Relaxed surfaces of ScTi2B4C (R-3m)

Miller indices refer to the conventional cell with roughly a = 3.1 Å, c = 27.8 Å. A slab's termination, or an adsorbate's site, needn't be the most stable one. Unless it was free, the lattice is the bulk crystal's, which may come from another functional.

A (01-18) slab (20 B, 5 C, 5 Sc and 10 Ti atoms), relaxed in r2SCAN:
40
Lattice="3.0766 0 0 0 11.6684 0 0 0 24.0885" pbc="T T F"
B 0 2.25 7.593
Sc 1.538 4.189 7.686
B 1.538 6.796 7.664
C 1.538 10.057 7.777
Ti 0 8.547 7.858
Ti 0 11.474 7.954
B 1.538 1.709 8.097
B 0 6.187 8.128
B 1.538 0.627 9.575
B 0 5.073 9.56
Sc 0 2.586 9.942
Ti 1.538 6.93 9.935
C 0 8.417 9.952
Ti 1.538 9.887 9.992
B 1.538 4.51 10.242
B 0 0.058 10.252
B 1.538 3.47 11.705
B 0 10.695 11.704
Sc 1.538 0.967 12.044
Ti 0 5.321 11.998
C 1.538 6.801 12.044
Ti 0 8.282 12.091
B 0 2.907 12.385
B 1.538 10.132 12.384
B 0 1.876 13.837
B 1.538 9.093 13.847
Ti 1.538 3.715 14.096
C 0 5.186 14.136
Sc 0 11.017 14.147
Ti 1.538 6.673 14.153
B 1.538 1.307 14.513
B 0 8.53 14.528
B 1.538 0.225 15.992
B 0 7.416 15.961
Ti 0 2.129 16.135
Ti 0 5.056 16.23
C 1.538 3.546 16.311
B 1.538 6.807 16.425
Sc 1.538 9.413 16.403
B 0 11.353 16.495

A (0001) slab (16 B, 4 C, 4 Sc and 8 Ti atoms), relaxed in r2SCAN:
32
Lattice="3.0766 0 0 0 5.3288 0 0 0 33.4117" pbc="T T F"
Sc 0 0.011 7.602
B 1.538 0.921 9.196
B 0 3.544 9.22
B 1.538 4.407 9.237
B 0 1.789 9.252
Ti 0 0.016 10.881
Ti 1.538 2.655 10.893
C 1.538 0.885 12.084
C 0 3.556 12.074
Ti 0 1.775 13.255
Ti 1.538 4.442 13.255
B 0 0 14.911
B 1.538 0.889 14.947
B 1.538 2.665 14.912
B 0 3.552 14.944
Sc 0 1.776 16.705
Sc 1.538 4.441 16.707
B 0 -0.001 18.465
B 1.538 0.888 18.501
B 1.538 2.665 18.467
B 0 3.552 18.5
Ti 0 1.775 20.157
Ti 1.538 4.442 20.157
C 0 0.003 21.328
C 1.538 2.661 21.337
Ti 1.538 0.872 22.531
Ti 0 3.562 22.518
B 0 1.81 24.175
B 1.538 2.673 24.191
B 1.538 4.428 24.16
B 0 5.296 24.216
Sc 1.538 0.878 25.809

A (0 1 -1 11) slab (48 B, 12 C, 12 Sc and 24 Ti atoms), relaxed in r2SCAN:
96
Lattice="3.0766 0 0 0 26.9157 0 0 0 25.8949" pbc="T T F"
Sc 0 9.778 7.43
B 0 12.194 7.743
B 1.538 25.575 7.793
B 1.538 11.515 8.083
Ti 0 0.339 8.155
Ti 1.538 13.87 8.225
B 0 24.937 8.184
C 1.538 1.826 8.312
C 0 15.358 8.365
Ti 0 3.197 8.701
B 0 5.63 8.713
Ti 1.538 16.723 8.766
B 1.538 19.163 8.772
B 1.538 5.046 9.105
Sc 1.538 7.568 9.149
Sc 0 21.087 9.146
B 0 18.56 9.181
B 1.538 10.15 9.32
B 0 23.593 9.345
B 0 9.459 9.863
B 1.538 22.924 9.902
Ti 0 11.922 10.005
Ti 1.538 25.345 10.009
C 0 26.819 10.235
C 1.538 13.384 10.261
B 1.538 3.78 10.425
Ti 1.538 1.34 10.478
Ti 0 14.829 10.533
B 0 17.266 10.488
B 0 3.122 11.016
Sc 0 5.667 11.091
B 0 8.19 11.108
B 1.538 16.601 11.073
Sc 1.538 19.143 11.142
B 1.538 21.655 11.137
B 1.538 7.526 11.695
B 0 20.991 11.733
Ti 1.538 9.983 11.758
Ti 0 23.435 11.763
C 0 11.439 12.054
C 1.538 24.896 12.055
B 0 1.877 12.293
Ti 1.538 12.894 12.348
B 1.538 15.344 12.335
Ti 0 26.351 12.32
B 1.538 1.212 12.878
Sc 1.538 3.738 12.915
B 0 14.684 12.923
B 1.538 6.267 12.972
Sc 0 17.212 12.979
B 0 19.738 13.017
Ti 0 8.056 13.547
B 0 5.607 13.56
B 1.538 19.073 13.602
Ti 1.538 21.515 13.575
C 1.538 9.512 13.841
C 0 22.971 13.84
Ti 0 10.967 14.137
Ti 1.538 24.431 14.132
B 0 13.425 14.2
B 1.538 26.875 14.162
Sc 0 1.808 14.753
B 0 4.349 14.822
B 1.538 12.76 14.787
Sc 1.538 15.283 14.804
B 0 26.211 14.758
B 1.538 17.828 14.879
B 1.538 3.685 15.407
Ti 1.538 6.122 15.362
Ti 0 19.61 15.417
B 0 17.17 15.47
C 0 7.567 15.634
C 1.538 21.048 15.66
Ti 1.538 9.029 15.89
Ti 0 22.521 15.886
B 1.538 11.491 16.032
B 0 24.942 15.993
B 0 10.801 16.575
B 1.538 24.273 16.55
B 1.538 2.391 16.714
Sc 0 13.383 16.746
Sc 1.538 26.779 16.749
B 0 15.905 16.789
B 0 1.787 17.123
Ti 0 4.228 17.129
B 1.538 15.321 17.182
Ti 1.538 17.753 17.194
C 1.538 5.592 17.53
C 0 19.125 17.583
Ti 0 7.08 17.67
Ti 1.538 20.611 17.74
B 1.538 22.929 17.711
B 0 9.435 17.812
B 0 22.291 18.102
B 1.538 8.757 18.152
Sc 1.538 11.173 18.464

A (01-15) slab (40 B, 10 C, 10 Sc and 20 Ti atoms), relaxed in r2SCAN:
80
Lattice="3.0766 0 0 0 20.532 0 0 0 26.9112" pbc="T T F"
Sc 0 12.383 7.484
B 0 20.379 7.596
B 1.538 10.56 7.726
B 1.538 20.239 8.042
B 0 10.124 8.347
Ti 0 18.286 8.429
C 1.538 16.892 8.548
Ti 1.538 8.267 8.574
C 0 6.857 8.662
Ti 1.538 5.41 9.028
Ti 0 15.506 8.976
B 1.538 13.645 9.072
B 0 3.69 9.169
Sc 0 1.181 9.649
B 1.538 3.181 9.732
B 0 13.259 9.825
B 1.538 19.633 9.772
B 0 9.377 10.005
Sc 1.538 11.34 9.98
B 0 19.214 10.563
Ti 1.538 17.333 10.737
B 1.538 8.962 10.785
Ti 0 7.128 10.884
C 0 15.863 11.025
C 1.538 5.688 11.116
B 1.538 2.337 11.325
Ti 1.538 14.426 11.347
Ti 0 4.233 11.371
B 0 12.563 11.499
B 0 1.907 12.094
Sc 1.538 20.489 12.12
B 0 18.508 12.202
B 1.538 12.163 12.292
B 1.538 8.251 12.415
Sc 0 10.206 12.354
B 1.538 18.097 12.994
Ti 0 16.211 13.12
Ti 1.538 5.967 13.237
B 0 7.838 13.194
C 0 4.503 13.456
C 1.538 14.769 13.456
B 0 1.169 13.718
Ti 1.538 3.04 13.674
Ti 0 13.327 13.791
B 1.538 11.441 13.917
B 1.538 0.756 14.496
B 1.538 17.376 14.619
Sc 0 19.333 14.557
B 0 11.03 14.709
B 0 7.099 14.818
Sc 1.538 9.05 14.791
B 0 16.975 15.413
Ti 0 4.774 15.54
B 1.538 6.67 15.586
Ti 1.538 15.112 15.564
C 1.538 3.319 15.795
C 0 13.675 15.887
Ti 0 1.879 16.027
B 1.538 0.044 16.126
Ti 1.538 12.205 16.174
B 0 10.325 16.348
Sc 1.538 18.199 16.932
B 0 20.162 16.906
B 1.538 9.906 17.14
B 0 16.279 17.086
B 1.538 5.826 17.179
Sc 0 7.826 17.262
B 0 5.317 17.742
B 1.538 15.894 17.839
Ti 1.538 3.596 17.883
Ti 0 14.033 17.935
C 0 2.15 18.249
Ti 1.538 0.74 18.337
C 1.538 12.647 18.363
Ti 0 11.253 18.482
B 0 19.414 18.564
B 1.538 9.3 18.87
B 1.538 18.979 19.185
B 0 9.16 19.315
Sc 0 17.156 19.427
